Relaxed crystal structures

ScNi4P3 (P4/mmm), relaxed in r2SCAN:
{"group": "P4/mmm", "cell": {"a": 3.727, "c": 7.171}, "sites": [["Sc", "1a", 0, 0, 0], ["Ni", "4i", 0, 0.5, 0.319], ["P", "1b", 0, 0, 0.5], ["P", "2h", 0.5, 0.5, 0.153]]}

NiRuP2 (Pmn21), relaxed in r2SCAN:
{"group": "Pmn2_1", "cell": {"a": 3.437, "b": 5.178, "c": 5.898}, "sites": [["Ru", "2a", 0, 0.7305, 0.2], ["Ni", "2a", 0, 0.2264, 0.3095], ["P", "2a", 0, 0.9292, 0.5847], ["P", "2a", 0, 0.4879, 0.8757]]}

Ni2CuP2 (Cmcm), relaxed in r2SCAN:
{"group": "Cmcm", "cell": {"a": 3.711, "b": 17.557, "c": 3.984}, "sites": [["Ni", "4c", 0, 0.0959, 0.25], ["Ni", "4c", 0, 0.3927, 0.25], ["Cu", "4c", 0, 0.249, 0.25], ["P", "4c", 0, 0.669, 0.25], ["P", "4c", 0, 0.9605, 0.25]]}

Ni3P2 (Cmcm), relaxed in r2SCAN:
{"group": "Cmcm", "cell": {"a": 3.638, "b": 17.369, "c": 3.923}, "sites": [["Ni", "4c", 0, 0.0985, 0.25], ["Ni", "4c", 0, 0.3907, 0.25], ["Ni", "4c", 0, 0.2481, 0.25], ["P", "4c", 0, 0.6766, 0.25], ["P", "4c", 0, 0.9613, 0.25]]}

Ni2RhP2 (Cmcm), relaxed in r2SCAN:
{"group": "Cmcm", "cell": {"a": 3.662, "b": 17.982, "c": 4.033}, "sites": [["Rh", "4c", 0, 0.1015, 0.25], ["Ni", "4c", 0, 0.3898, 0.25], ["Ni", "4c", 0, 0.2507, 0.25], ["P", "4c", 0, 0.6821, 0.25], ["P", "4c", 0, 0.9596, 0.25]]}

Ni5CuP4 (I-4m2), relaxed in r2SCAN:
{"group": "I-4m2", "cell": {"a": 3.734, "c": 19.323}, "sites": [["Cu", "2c", 0, 0.5, 0.25], ["Ni", "2d", 0, 0.5, 0.75], ["Ni", "4f", 0, 0.5, 0.1153], ["Ni", "4f", 0, 0.5, 0.616], ["P", "4e", 0, 0, 0.0554], ["P", "4e", 0, 0, 0.3198]]}

Co2Ni3P3 (I4/mmm), relaxed in r2SCAN:
{"group": "I4/mmm", "cell": {"a": 3.623, "c": 30.189}, "sites": [["Ni", "4d", 0, 0.5, 0.25], ["Ni", "8g", 0, 0.5, 0.1624], ["Co", "8g", 0, 0.5, 0.0757], ["P", "4e", 0, 0, 0.0365], ["P", "4e", 0, 0, 0.3833], ["P", "4e", 0, 0, 0.2064]]}

Ni3Ir2P3 (I4/mmm), relaxed in r2SCAN:
{"group": "I4/mmm", "cell": {"a": 3.848, "c": 30.087}, "sites": [["Ni", "4d", 0, 0.5, 0.25], ["Ni", "8g", 0, 0.5, 0.168], ["Ir", "8g", 0, 0.5, 0.0789], ["P", "4e", 0, 0, 0.0373], ["P", "4e", 0, 0, 0.3748], ["P", "4e", 0, 0, 0.2089]]}

Co2Ni3P3 (I-4m2), relaxed in r2SCAN:
{"group": "I-4m2", "cell": {"a": 3.638, "c": 29.985}, "sites": [["Ni", "2c", 0, 0.5, 0.25], ["Ni", "2d", 0, 0.5, 0.75], ["Co", "4f", 0, 0.5, 0.1635], ["Ni", "4f", 0, 0.5, 0.6634], ["Ni", "4f", 0, 0.5, 0.0764], ["Co", "4f", 0, 0.5, 0.5765], ["P", "4e", 0, 0, 0.0361], ["P", "4e", 0, 0, 0.3802], ["P", "4e", 0, 0, 0.2058]]}

Co2Ni3P3 (Pbam), relaxed in r2SCAN:
{"group": "Pbam", "cell": {"a": 5.484, "b": 9.874, "c": 3.34}, "sites": [["Ni", "2c", 0, 0.5, 0], ["Ni", "4g", 0.2061, 0.1957, 0], ["Co", "4h", 0.3658, 0.382, 0.5], ["P", "2a", 0, 0, 0], ["P", "4h", 0.485, 0.1697, 0.5]]}

Co2Ni3P3 (I4/mmm), relaxed in r2SCAN:
{"group": "I4/mmm", "cell": {"a": 3.636, "c": 29.866}, "sites": [["Ni", "4d", 0, 0.5, 0.25], ["Co", "8g", 0, 0.5, 0.1639], ["Ni", "8g", 0, 0.5, 0.0768], ["P", "4e", 0, 0, 0.0356], ["P", "4e", 0, 0, 0.3775], ["P", "4e", 0, 0, 0.2048]]}
